Relaxed structures: Im-3m Na(110) on Pbcn W2C(010)

4 cells of Na(110) on 2 of W2C(010), with [1-1-1] along [10-1]; the film is strained by +3.9% and −4.9% in the plane and +1.1% along its normal. The learned potential PET-MAD placed the film on the substrate, for up to three pairs of terminations. DFT then relaxed up to 6 Å on each side of the interface, with the rest of the substrate held and the rest of the film rigid, and the same atoms of each slab alone.

The interface (C16Na16W32), relaxed in r2SCAN+rVV10:
64
Lattice="4.7048 5.1941 0 -4.7048 5.1941 0 0 0 35.84" pbc="T T F"
C -2.356 6.488 7.079
C 2.348 6.488 7.079
W -1.1 2.858 7.42
W -3.607 4.918 7.422
W 1.098 4.918 7.422
W -1.1 8.052 7.42
W 1.087 2.187 8.643
W -1.085 5.594 8.642
W 3.62 5.594 8.642
W 1.087 7.381 8.643
C -2.351 3.89 8.651
C 2.354 3.89 8.651
C 0 1.295 10.233
W -1.218 3.035 10.238
W -3.489 4.747 10.235
W 1.216 4.747 10.235
C 0 6.489 10.233
W -1.218 8.229 10.238
W 1.214 2.166 11.713
C 0 3.893 11.709
W -1.216 5.619 11.713
W 3.488 5.619 11.713
W 1.214 7.361 11.713
C 0 9.087 11.709
W -1.163 3.038 13.237
W -3.542 4.749 13.237
W 1.162 4.749 13.237
W -1.163 8.232 13.237
C -2.353 6.491 13.276
C 2.352 6.491 13.276
W 1.129 2.149 14.731
W -1.13 5.638 14.729
W 3.575 5.638 14.73
W 1.128 7.343 14.73
C -2.353 3.894 14.769
C 2.352 3.894 14.77
C -0.001 1.297 16.312
W -1.243 3.019 16.334
W -3.464 4.769 16.334
W 1.241 4.768 16.335
C -0.001 6.491 16.311
W -1.244 8.214 16.336
W 1.226 2.286 17.564
W -1.23 5.503 17.561
W 3.477 5.503 17.564
W 1.228 7.479 17.562
C -0.003 3.894 17.919
C 0.001 9.089 17.919
Na -1.132 2.658 19.837
Na -3.578 5.138 19.838
Na 1.124 5.134 19.821
Na -1.124 7.849 19.822
Na 1.581 2.178 22.735
Na 3.122 5.633 22.735
Na -0.773 4.774 22.833
Na 0.775 8.235 22.836
Na -1.205 2.622 25.915
Na 2.324 3.92 25.915
Na -3.557 5.219 25.915
Na -0.028 6.517 25.915
Na 1.736 1.976 28.903
Na -0.617 4.573 28.903
Na 2.912 5.872 28.903
Na 0.56 8.469 28.903

The strained slab of Im-3m Na(110) alone (Na16), relaxed in r2SCAN+rVV10:
16
Lattice="4.7048 5.1941 0 -4.7048 5.1941 0 0 0 22.4" pbc="T T F"
Na -3.583 5.238 6.748
Na -0.055 6.535 6.749
Na -1.231 2.64 6.752
Na 2.296 3.937 6.752
Na 1.66 2.009 9.609
Na -0.689 4.609 9.608
Na 2.839 5.904 9.609
Na 0.489 8.502 9.606
Na -1.207 2.624 12.657
Na 2.321 3.923 12.657
Na -3.56 5.222 12.657
Na -0.031 6.52 12.657
Na 1.733 1.979 15.644
Na -0.619 4.576 15.644
Na 2.909 5.875 15.644
Na 0.557 8.472 15.644

The interface (C16Na16W32), relaxed in r2SCAN+rVV10:
64
Lattice="4.7048 5.1941 0 -4.7048 5.1941 0 0 0 35.84" pbc="T T F"
C -2.357 3.896 7.047
C 2.348 3.896 7.047
W 1.37 2.192 7.337
W -1.361 5.59 7.334
W 3.344 5.59 7.334
W 1.37 7.386 7.337
C -0.001 1.294 8.674
W -1.192 3.009 8.681
W -3.511 4.775 8.683
W 1.194 4.775 8.683
C -0.001 6.488 8.674
W -1.192 8.204 8.681
W 1.203 2.167 10.201
C 0 3.893 10.19
W -1.205 5.62 10.204
W 3.5 5.62 10.204
W 1.203 7.361 10.201
C 0 9.087 10.19
W -1.139 3.02 11.715
W -3.566 4.77 11.717
W 1.139 4.77 11.717
C -2.352 6.493 11.741
C 2.352 6.493 11.741
W -1.139 8.214 11.715
C -2.353 3.895 13.198
C 2.352 3.895 13.199
W 1.169 2.173 13.25
W -1.169 5.617 13.25
W 3.536 5.617 13.25
W 1.169 7.367 13.25
W -1.183 3.03 14.741
W -3.522 4.76 14.741
W 1.182 4.759 14.741
W -1.183 8.225 14.741
C 0 1.298 14.761
C 0 6.492 14.761
W 1.173 2.164 16.281
C -0.001 3.894 16.265
W -1.174 5.626 16.281
W 3.531 5.626 16.281
W 1.173 7.359 16.281
C 0 9.09 16.265
W -1.347 3.029 17.618
W -3.359 4.761 17.618
W 1.345 4.761 17.616
W -1.346 8.223 17.616
C -2.351 6.491 17.941
C 2.35 6.493 17.942
Na 1.151 2.492 19.847
Na -1.148 5.292 19.865
Na 3.545 5.293 19.852
Na 1.154 7.702 19.869
Na -0.769 3.049 22.792
Na -3.917 4.782 22.794
Na 1.58 5.639 22.865
Na -1.571 7.396 22.851
Na 0.006 1.322 25.908
Na 2.358 3.919 25.908
Na -1.17 5.218 25.908
Na 1.182 7.815 25.908
Na -0.582 3.274 28.895
Na -4.111 4.572 28.895
Na 1.77 5.871 28.895
Na -1.758 7.169 28.895
